Relaxed structures from a DFT study of an adlayer of atomic Si on Si-terminated PtSi(011) (axes b < a < c)

They can include metastable forms and reference structures, such as a clean host or a free molecule. Learned potentials proposed many of the starting structures, and made any amorphous part.

A slab (Pt48Si64), relaxed in rev-vdW-DF2 with the first 48 atoms held:
112
Lattice="13.2958 0 0 -5.9615 11.8844 0 0 0 25" pbc="T T F"
Si 6.135 1.099 6
Si 12.101 1.52 6
Si 1.321 4.07 6
Si 7.286 4.491 6
Si -3.494 7.041 6
Si 2.472 7.462 6
Si 4.988 10.012 6
Si -2.342 10.433 6
Pt 3.877 0.831 6.859
Pt 8.06 2.352 6.859
Pt -0.938 3.802 6.859
Pt 3.245 5.323 6.859
Pt 7.544 6.773 6.859
Pt -1.569 8.294 6.859
Pt 2.729 9.744 6.859
Pt 6.912 11.265 6.859
Pt 10.164 0.376 7.21
Pt 1.167 1.826 7.21
Pt 5.35 3.347 7.21
Pt 9.648 4.797 7.21
Pt 0.535 6.318 7.21
Pt 4.834 7.768 7.21
Pt -4.279 9.289 7.21
Pt 0.019 10.739 7.21
Si 7.906 0.108 8.069
Si 10.422 2.658 8.069
Si 3.091 3.079 8.069
Si 5.607 5.629 8.069
Si -1.723 6.051 8.069
Si 0.793 8.601 8.069
Si 6.758 9.022 8.069
Si -4.021 11.572 8.069
Si 4.608 0.151 9.099
Si 7.124 2.701 9.099
Si -0.206 3.122 9.099
Si 2.31 5.672 9.099
Si 8.275 6.093 9.099
Si -2.505 8.643 9.099
Si 3.461 9.065 9.099
Si 5.977 11.615 9.099
Pt 0.567 0.984 9.958
Pt 4.866 2.433 9.958
Pt 9.049 3.955 9.958
Pt 0.051 5.405 9.958
Pt 4.234 6.926 9.958
Pt 8.533 8.376 9.958
Pt -0.58 9.897 9.958
Pt 3.719 11.347 9.958
Pt 6.973 0.459 10.337
Pt 11.156 1.998 10.276
Pt 2.171 3.45 10.28
Pt 6.338 4.949 10.28
Pt -2.642 6.414 10.279
Pt 1.547 7.937 10.275
Pt 5.839 9.393 10.282
Pt -3.286 10.912 10.333
Si 8.888 1.7 11.223
Si -1.907 4.256 11.21
Si 4.082 4.656 11.229
Si 6.575 7.216 11.178
Si -0.692 7.618 11.174
Si 1.77 10.2 11.23
Si 7.754 10.635 11.242
Si 2.879 1.302 11.257
Si -0.408 1.246 12.221
Si 5.431 1.634 12.218
Si 8.065 4.17 12.209
Si 0.69 4.696 12.216
Si 3.332 7.151 12.229
Si 9.216 7.63 12.201
Si -1.555 10.122 12.174
Si 4.406 10.616 12.22
Pt 10.6 1.032 12.896
Pt 1.457 2.565 12.903
Pt 5.785 3.893 12.895
Pt 9.973 5.478 12.892
Pt 1.063 6.97 12.937
Pt 5.262 8.468 12.936
Pt -3.784 9.906 13.026
Pt 0.298 11.402 13.007
Pt -1.668 7.846 13.412
Pt 7.904 1.981 13.536
Pt -1.236 3.556 13.516
Pt 3.126 4.959 13.539
Pt 7.237 6.354 13.481
Pt 2.565 9.45 13.495
Pt 6.709 10.945 13.53
Pt 3.455 0.589 13.622
Si 7.565 8.661 14.077
Si 0.228 9.183 14.338
Si 9.724 3.416 14.511
Si 2.769 11.713 14.511
Si 1.241 0.384 14.598
Si 3.983 2.784 14.557
Si -0.786 5.753 14.552
Si 4.958 6.28 14.554
Si 0.416 2.534 15.243
Si 6.282 2.956 15.243
Si 8.902 5.566 15.235
Si -1.033 11.28 15.167
Si 10.966 0.278 15.257
Si 1.493 6.02 15.271
Si 4.202 8.465 15.261
Si -2.664 9.302 15.301
Si -2.481 6.927 15.811
Si -4.998 10.126 15.809
Si 6.908 0.711 15.871
Si 2.289 3.874 15.937
Si 11.442 2.495 16.008
Si 6.655 5.234 15.978
Si 1.88 8.322 15.96
Si 5.847 10.122 16.001

A slab (Pt48Si68), relaxed in rev-vdW-DF2 with the first 48 atoms held:
116
Lattice="13.2958 0 0 -5.9615 11.8844 0 0 0 25" pbc="T T F"
Si 6.135 1.099 6
Si 12.101 1.52 6
Si 1.321 4.07 6
Si 7.286 4.491 6
Si -3.494 7.041 6
Si 2.472 7.462 6
Si 4.988 10.012 6
Si -2.342 10.433 6
Pt 3.877 0.831 6.859
Pt 8.06 2.352 6.859
Pt -0.938 3.802 6.859
Pt 3.245 5.323 6.859
Pt 7.544 6.773 6.859
Pt -1.569 8.294 6.859
Pt 2.729 9.744 6.859
Pt 6.912 11.265 6.859
Pt 10.164 0.376 7.21
Pt 1.167 1.826 7.21
Pt 5.35 3.347 7.21
Pt 9.648 4.797 7.21
Pt 0.535 6.318 7.21
Pt 4.834 7.768 7.21
Pt -4.279 9.289 7.21
Pt 0.019 10.739 7.21
Si 7.906 0.108 8.069
Si 10.422 2.658 8.069
Si 3.091 3.079 8.069
Si 5.607 5.629 8.069
Si -1.723 6.051 8.069
Si 0.793 8.601 8.069
Si 6.758 9.022 8.069
Si -4.021 11.572 8.069
Si 4.608 0.151 9.099
Si 7.124 2.701 9.099
Si -0.206 3.122 9.099
Si 2.31 5.672 9.099
Si 8.275 6.093 9.099
Si -2.505 8.643 9.099
Si 3.461 9.065 9.099
Si 5.977 11.615 9.099
Pt 0.567 0.984 9.958
Pt 4.866 2.433 9.958
Pt 9.049 3.955 9.958
Pt 0.051 5.405 9.958
Pt 4.234 6.926 9.958
Pt 8.533 8.376 9.958
Pt -0.58 9.897 9.958
Pt 3.719 11.347 9.958
Pt 6.947 0.439 10.349
Pt 11.165 1.988 10.26
Pt 2.133 3.41 10.348
Pt 6.351 4.959 10.259
Pt -2.681 6.381 10.349
Pt 1.537 7.93 10.259
Pt 5.8 9.352 10.35
Pt -3.277 10.901 10.26
Si 8.899 1.681 11.12
Si 4.085 4.651 11.121
Si -0.729 7.622 11.121
Si 7.752 10.594 11.12
Si 2.917 1.289 11.195
Si -1.897 4.26 11.195
Si 6.584 7.231 11.195
Si 1.77 10.202 11.194
Si -0.393 1.239 12.225
Si 5.536 1.646 12.215
Si 8.088 4.212 12.225
Si 0.722 4.617 12.215
Si 3.275 7.183 12.225
Si 9.204 7.589 12.215
Si -1.54 10.152 12.225
Si 4.389 10.56 12.215
Pt 10.605 1.054 12.879
Pt 5.79 4.023 12.88
Pt 0.977 6.993 12.88
Pt -3.837 9.965 12.879
Pt 1.462 2.437 13.174
Pt 9.944 5.408 13.174
Pt 5.128 8.38 13.177
Pt 0.314 11.35 13.176
Pt 7.843 1.915 13.338
Pt 3.03 4.885 13.34
Pt -1.785 7.856 13.339
Pt 6.696 10.828 13.337
Pt 3.639 0.56 13.433
Pt -1.175 3.531 13.433
Pt 7.307 6.503 13.432
Pt 2.492 9.474 13.432
Si 1.312 0.177 14.187
Si 9.792 3.151 14.189
Si 4.979 6.121 14.19
Si 0.166 9.09 14.189
Si 4.125 2.788 14.442
Si -0.687 5.758 14.443
Si 7.794 8.729 14.443
Si 2.977 11.702 14.441
Si 11.232 0.108 15.17
Si 6.42 3.08 15.172
Si 1.609 6.05 15.173
Si -3.207 9.02 15.171
Si 11.898 2.369 15.709
Si 7.087 5.341 15.708
Si 2.275 8.311 15.708
Si -2.544 11.281 15.709
Si 1.011 2.375 15.767
Si 9.497 5.348 15.768
Si 4.685 8.319 15.772
Si -0.134 11.287 15.77
Si 7.622 1.183 15.958
Si 2.807 4.151 15.96
Si -2.002 7.126 15.958
Si 6.483 10.102 15.957
Si 1.276 0.104 16.577
Si 9.759 3.08 16.578
Si 4.948 6.051 16.579
Si 0.133 9.017 16.578

A slab (Pt48Si68), relaxed in rev-vdW-DF2 with the first 48 atoms held:
116
Lattice="13.2958 0 0 -5.9615 11.8844 0 0 0 25" pbc="T T F"
Si 6.135 1.099 6
Si 12.101 1.52 6
Si 1.321 4.07 6
Si 7.286 4.491 6
Si -3.494 7.041 6
Si 2.472 7.462 6
Si 4.988 10.012 6
Si -2.342 10.433 6
Pt 3.877 0.831 6.859
Pt 8.06 2.352 6.859
Pt -0.938 3.802 6.859
Pt 3.245 5.323 6.859
Pt 7.544 6.773 6.859
Pt -1.569 8.294 6.859
Pt 2.729 9.744 6.859
Pt 6.912 11.265 6.859
Pt 10.164 0.376 7.21
Pt 1.167 1.826 7.21
Pt 5.35 3.347 7.21
Pt 9.648 4.797 7.21
Pt 0.535 6.318 7.21
Pt 4.834 7.768 7.21
Pt -4.279 9.289 7.21
Pt 0.019 10.739 7.21
Si 7.906 0.108 8.069
Si 10.422 2.658 8.069
Si 3.091 3.079 8.069
Si 5.607 5.629 8.069
Si -1.723 6.051 8.069
Si 0.793 8.601 8.069
Si 6.758 9.022 8.069
Si -4.021 11.572 8.069
Si 4.608 0.151 9.099
Si 7.124 2.701 9.099
Si -0.206 3.122 9.099
Si 2.31 5.672 9.099
Si 8.275 6.093 9.099
Si -2.505 8.643 9.099
Si 3.461 9.065 9.099
Si 5.977 11.615 9.099
Pt 0.567 0.984 9.958
Pt 4.866 2.433 9.958
Pt 9.049 3.955 9.958
Pt 0.051 5.405 9.958
Pt 4.234 6.926 9.958
Pt 8.533 8.376 9.958
Pt -0.58 9.897 9.958
Pt 3.719 11.347 9.958
Pt 6.957 0.434 10.339
Pt 11.154 1.966 10.301
Pt 6.337 4.969 10.28
Pt -2.674 6.39 10.349
Pt 1.541 7.935 10.282
Pt 5.819 9.364 10.26
Pt -3.279 10.904 10.263
Pt 2.149 3.434 10.369
Si 8.902 1.682 11.143
Si 7.747 10.6 11.11
Si 2.906 1.3 11.191
Si -1.891 4.264 11.166
Si 4.082 4.666 11.217
Si 6.584 7.231 11.201
Si -0.717 7.619 11.161
Si 1.772 10.193 11.25
Si -0.37 1.27 12.241
Si 5.514 1.66 12.215
Si 8.068 4.234 12.199
Si 0.766 4.635 12.213
Si 3.28 7.157 12.217
Si 9.183 7.597 12.22
Si -1.562 10.13 12.202
Si 4.372 10.603 12.206
Pt 5.803 4.004 12.9
Pt 1.003 6.954 12.905
Pt 5.164 8.451 12.895
Pt -3.835 9.956 12.88
Pt 10.631 1.034 13.009
Pt 9.928 5.42 13.149
Pt 0.292 11.32 13.091
Pt 1.503 2.5 13.178
Pt 6.721 10.857 13.289
Pt 3.61 0.565 13.424
Pt 7.82 1.908 13.352
Pt -1.164 3.546 13.388
Pt -1.8 7.874 13.368
Pt 7.291 6.53 13.462
Pt 3.162 4.987 13.554
Pt 2.497 9.439 13.558
Si 9.781 3.15 14.141
Si 1.293 0.2 14.231
Si 0.143 9.088 14.251
Si -0.771 5.76 14.449
Si 2.89 11.731 14.364
Si 4.101 2.789 14.462
Si 5.029 6.372 14.504
Si 7.724 8.793 14.459
Si 6.352 3.108 15.199
Si 1.523 5.975 15.225
Si -3.275 9.071 15.2
Si 4.346 8.548 15.307
Si 11.082 0.298 15.48
Si 9.226 5.426 15.624
Si 12.01 2.526 15.662
Si -0.241 11.213 15.728
Si -2.603 11.327 15.723
Si 1.046 2.351 15.758
Si 6.842 5.348 15.843
Si 2.072 8.213 15.849
Si 6.171 10.076 15.848
Si 7.309 1.069 15.86
Si -2.216 7.063 15.933
Si 2.68 4.038 16.044
Si 9.936 3.26 16.539
Si 1.253 0.144 16.645
Si -0.009 9.038 16.669
Si 9.316 1.021 17.144

A slab (Pt48Si72), relaxed in rev-vdW-DF2 with the first 48 atoms held:
120
Lattice="13.2958 0 0 -5.9615 11.8844 0 0 0 25" pbc="T T F"
Si 6.135 1.099 6
Si 12.101 1.52 6
Si 1.321 4.07 6
Si 7.286 4.491 6
Si -3.494 7.041 6
Si 2.472 7.462 6
Si 4.988 10.012 6
Si -2.342 10.433 6
Pt 3.877 0.831 6.859
Pt 8.06 2.352 6.859
Pt -0.938 3.802 6.859
Pt 3.245 5.323 6.859
Pt 7.544 6.773 6.859
Pt -1.569 8.294 6.859
Pt 2.729 9.744 6.859
Pt 6.912 11.265 6.859
Pt 10.164 0.376 7.21
Pt 1.167 1.826 7.21
Pt 5.35 3.347 7.21
Pt 9.648 4.797 7.21
Pt 0.535 6.318 7.21
Pt 4.834 7.768 7.21
Pt -4.279 9.289 7.21
Pt 0.019 10.739 7.21
Si 7.906 0.108 8.069
Si 10.422 2.658 8.069
Si 3.091 3.079 8.069
Si 5.607 5.629 8.069
Si -1.723 6.051 8.069
Si 0.793 8.601 8.069
Si 6.758 9.022 8.069
Si -4.021 11.572 8.069
Si 4.608 0.151 9.099
Si 7.124 2.701 9.099
Si -0.206 3.122 9.099
Si 2.31 5.672 9.099
Si 8.275 6.093 9.099
Si -2.505 8.643 9.099
Si 3.461 9.065 9.099
Si 5.977 11.615 9.099
Pt 0.567 0.984 9.958
Pt 4.866 2.433 9.958
Pt 9.049 3.955 9.958
Pt 0.051 5.405 9.958
Pt 4.234 6.926 9.958
Pt 8.533 8.376 9.958
Pt -0.58 9.897 9.958
Pt 3.719 11.347 9.958
Pt 11.158 1.978 10.227
Pt 6.96 0.453 10.311
Pt 2.124 3.408 10.321
Pt 6.327 4.925 10.282
Pt -2.683 6.385 10.347
Pt 1.529 7.905 10.317
Pt 5.797 9.356 10.311
Pt -3.295 10.846 10.3
Si 2.904 1.28 11.083
Si -1.892 4.252 11.111
Si 6.572 7.216 11.104
Si -0.714 7.617 11.113
Si 7.757 10.586 11.149
Si 8.882 1.693 11.163
Si 4.07 4.655 11.155
Si 1.754 10.21 11.181
Si 5.566 1.681 12.218
Si 8.085 4.205 12.232
Si 3.244 7.278 12.22
Si 9.208 7.609 12.22
Si -1.519 10.158 12.229
Si 4.413 10.616 12.185
Si -0.31 1.289 12.252
Si 0.804 4.701 12.275
Pt 10.648 1.046 12.834
Pt 5.771 3.938 13.036
Pt 5.161 8.472 13.108
Pt -3.768 9.9 13.092
Pt 0.393 11.434 13.088
Pt 3.652 0.49 13.232
Pt 9.986 5.452 13.164
Pt 1.031 7.06 13.195
Pt 1.511 2.574 13.343
Pt -1.177 3.491 13.302
Pt 7.251 6.391 13.296
Pt -1.76 7.832 13.292
Pt 7.897 1.963 13.449
Pt 3.084 5.054 13.376
Pt 2.522 9.572 13.414
Pt 6.742 10.881 13.362
Si 1.401 0.164 14.134
Si 3.8 2.819 14.132
Si 0.109 9.165 14.132
Si 9.858 3.203 14.163
Si 4.994 6.279 14.212
Si 7.571 8.652 14.184
Si -0.811 5.724 14.263
Si 2.918 11.777 14.449
Si 11.2 0.235 15.169
Si 6.468 3.119 15.443
Si 12.013 2.434 15.628
Si -3.862 9.102 15.552
Si -0.132 10.944 15.627
Si 7.003 5.415 15.674
Si 9.38 5.388 15.693
Si -2.401 7.247 15.72
Si 4.793 8.589 15.681
Si 3.884 0.31 15.764
Si 1.389 7.227 15.76
Si 1.101 2.551 15.897
Si 3.027 5.491 15.893
Si 6.434 10.225 15.899
Si 2.568 9.331 15.974
Si 8.169 1.603 16.157
Si 1.621 0.28 16.448
Si 4.386 2.516 16.388
Si 9.973 3.208 16.608
Si -0.526 6.051 16.672
Si 5.097 6.483 16.703
Si 1.64 11.3 17.152
Si 2.559 3.739 17.393
Si -5.025 10.154 17.417

A slab (Pt48Si72), relaxed in rev-vdW-DF2 with the first 48 atoms held:
120
Lattice="13.2958 0 0 -5.9615 11.8844 0 0 0 25" pbc="T T F"
Si 6.135 1.099 6
Si 12.101 1.52 6
Si 1.321 4.07 6
Si 7.286 4.491 6
Si -3.494 7.041 6
Si 2.472 7.462 6
Si 4.988 10.012 6
Si -2.342 10.433 6
Pt 3.877 0.831 6.859
Pt 8.06 2.352 6.859
Pt -0.938 3.802 6.859
Pt 3.245 5.323 6.859
Pt 7.544 6.773 6.859
Pt -1.569 8.294 6.859
Pt 2.729 9.744 6.859
Pt 6.912 11.265 6.859
Pt 10.164 0.376 7.21
Pt 1.167 1.826 7.21
Pt 5.35 3.347 7.21
Pt 9.648 4.797 7.21
Pt 0.535 6.318 7.21
Pt 4.834 7.768 7.21
Pt -4.279 9.289 7.21
Pt 0.019 10.739 7.21
Si 7.906 0.108 8.069
Si 10.422 2.658 8.069
Si 3.091 3.079 8.069
Si 5.607 5.629 8.069
Si -1.723 6.051 8.069
Si 0.793 8.601 8.069
Si 6.758 9.022 8.069
Si -4.021 11.572 8.069
Si 4.608 0.151 9.099
Si 7.124 2.701 9.099
Si -0.206 3.122 9.099
Si 2.31 5.672 9.099
Si 8.275 6.093 9.099
Si -2.505 8.643 9.099
Si 3.461 9.065 9.099
Si 5.977 11.615 9.099
Pt 0.567 0.984 9.958
Pt 4.866 2.433 9.958
Pt 9.049 3.955 9.958
Pt 0.051 5.405 9.958
Pt 4.234 6.926 9.958
Pt 8.533 8.376 9.958
Pt -0.58 9.897 9.958
Pt 3.719 11.347 9.958
Pt 6.965 0.466 10.337
Pt 11.148 1.966 10.271
Pt 2.131 3.42 10.335
Pt 6.349 4.932 10.281
Pt -2.683 6.401 10.295
Pt 1.517 7.908 10.285
Pt -3.303 10.863 10.284
Pt 5.809 9.361 10.351
Si 2.902 1.284 11.053
Si -1.916 4.265 11.108
Si 1.757 10.207 11.103
Si 8.892 1.709 11.187
Si 4.1 4.647 11.154
Si 6.555 7.223 11.156
Si -0.728 7.609 11.182
Si 7.732 10.609 11.199
Si -0.357 1.266 12.223
Si 5.582 1.676 12.195
Si 8.093 4.27 12.244
Si 0.764 4.626 12.216
Si 3.293 7.194 12.241
Si 9.191 7.571 12.207
Si -1.491 10.167 12.212
Si 4.427 10.556 12.232
Pt 10.567 0.955 12.948
Pt 5.781 3.92 13.001
Pt 10.056 5.486 13.046
Pt 0.98 6.9 12.99
Pt -3.885 9.813 12.961
Pt 3.632 0.399 13.138
Pt 1.606 2.519 13.211
Pt -1.142 3.38 13.243
Pt 2.472 9.369 13.249
Pt 0.478 11.531 13.177
Pt 5.205 8.497 13.288
Pt 3.101 4.919 13.396
Pt 7.245 6.407 13.379
Pt -1.686 7.964 13.437
Pt 7.995 2.112 13.496
Pt 6.763 11.02 13.513
Si 3.954 2.671 14.202
Si -0.94 5.671 14.23
Si 4.905 6.234 14.246
Si 7.525 8.776 14.22
Si 0.209 9.288 14.191
Si 2.741 11.686 14.206
Si 1.437 0.298 14.253
Si 9.945 3.327 14.275
Si 11.32 0.296 15.384
Si -3.135 9.132 15.351
Si 6.679 2.916 15.461
Si 0.943 6.444 15.531
Si -2.499 11.329 15.541
Si -1.104 2.526 15.621
Si -0.213 11.786 15.58
Si 1.274 2.633 15.749
Si 8.238 6.661 15.716
Si 2.155 8.517 15.674
Si -2.854 5.741 15.787
Si 4.545 8.385 15.815
Si 2.546 4.723 15.85
Si 6.505 5.187 15.892
Si -1.353 7.734 16.114
Si 7.201 10.948 16.187
Si 8.65 1.971 16.294
Si 4.773 2.037 16.449
Si 3.323 11.543 16.506
Si 8.191 8.809 16.636
Si 0.256 9.623 16.622
Si 1.74 0.499 16.747
Si 10.375 3.551 16.741
Si 4.463 6.087 16.717

A slab (Pt48Si72), relaxed in rev-vdW-DF2 with the first 48 atoms held:
120
Lattice="13.2958 0 0 -5.9615 11.8844 0 0 0 25" pbc="T T F"
Si 6.135 1.099 6
Si 12.101 1.52 6
Si 1.321 4.07 6
Si 7.286 4.491 6
Si -3.494 7.041 6
Si 2.472 7.462 6
Si 4.988 10.012 6
Si -2.342 10.433 6
Pt 3.877 0.831 6.859
Pt 8.06 2.352 6.859
Pt -0.938 3.802 6.859
Pt 3.245 5.323 6.859
Pt 7.544 6.773 6.859
Pt -1.569 8.294 6.859
Pt 2.729 9.744 6.859
Pt 6.912 11.265 6.859
Pt 10.164 0.376 7.21
Pt 1.167 1.826 7.21
Pt 5.35 3.347 7.21
Pt 9.648 4.797 7.21
Pt 0.535 6.318 7.21
Pt 4.834 7.768 7.21
Pt -4.279 9.289 7.21
Pt 0.019 10.739 7.21
Si 7.906 0.108 8.069
Si 10.422 2.658 8.069
Si 3.091 3.079 8.069
Si 5.607 5.629 8.069
Si -1.723 6.051 8.069
Si 0.793 8.601 8.069
Si 6.758 9.022 8.069
Si -4.021 11.572 8.069
Si 4.608 0.151 9.099
Si 7.124 2.701 9.099
Si -0.206 3.122 9.099
Si 2.31 5.672 9.099
Si 8.275 6.093 9.099
Si -2.505 8.643 9.099
Si 3.461 9.065 9.099
Si 5.977 11.615 9.099
Pt 0.567 0.984 9.958
Pt 4.866 2.433 9.958
Pt 9.049 3.955 9.958
Pt 0.051 5.405 9.958
Pt 4.234 6.926 9.958
Pt 8.533 8.376 9.958
Pt -0.58 9.897 9.958
Pt 3.719 11.347 9.958
Pt 1.519 7.906 10.231
Pt 11.144 1.968 10.284
Pt 2.139 3.422 10.329
Pt 6.345 4.935 10.29
Pt -2.679 6.406 10.292
Pt 5.821 9.353 10.349
Pt -3.299 10.86 10.282
Pt 6.972 0.465 10.373
Si 2.903 1.281 11.066
Si -1.936 4.27 11.126
Si 1.764 10.191 11.088
Si 8.898 1.71 11.234
Si 4.088 4.659 11.17
Si 6.581 7.22 11.182
Si -0.749 7.635 11.162
Si 7.741 10.615 11.191
Si -0.374 1.287 12.227
Si 5.582 1.629 12.208
Si 0.719 4.596 12.17
Si 3.337 7.196 12.226
Si 9.232 7.563 12.215
Si -1.494 10.154 12.236
Si 4.46 10.545 12.213
Si 8.115 4.212 12.276
Pt 0.968 6.879 12.823
Pt 10.566 0.951 12.976
Pt 5.772 3.903 12.962
Pt -3.856 9.814 12.974
Pt 10.073 5.461 13.05
Pt 3.63 0.408 13.179
Pt 1.566 2.556 13.173
Pt 2.491 9.309 13.201
Pt 0.461 11.444 13.207
Pt -1.192 3.41 13.276
Pt 5.278 8.492 13.271
Pt 3.085 5.004 13.43
Pt 7.302 6.371 13.403
Pt -1.636 7.942 13.473
Pt 6.795 11.024 13.479
Pt 7.965 2.026 13.586
Si 3.884 2.722 14.137
Si 7.57 8.769 14.223
Si 0.269 9.196 14.227
Si 2.813 11.59 14.189
Si 1.439 0.336 14.26
Si -0.834 5.652 14.302
Si 4.98 6.235 14.277
Si 9.88 3.331 14.362
Si 1.413 5.993 15.185
Si 11.355 0.314 15.382
Si 6.449 3.039 15.352
Si -3.111 9.427 15.381
Si 8.545 6.627 15.615
Si 2.181 8.191 15.578
Si -2.309 11.638 15.634
Si -1.195 2.57 15.684
Si 1.21 2.645 15.721
Si 4.515 8.63 15.736
Si 0.049 11.425 15.739
Si 3.035 4.5 16.049
Si 6.724 5.283 15.951
Si -2.565 5.721 15.999
Si -1.52 7.914 16.096
Si 7.226 10.884 16.117
Si 7.788 1.157 16.165
Si 4.347 2.465 16.443
Si 3.527 11.185 16.458
Si 8.257 8.77 16.622
Si 1.694 0.51 16.727
Si 4.711 6.333 16.69
Si 0.4 9.242 16.722
Si 10.174 3.498 16.785
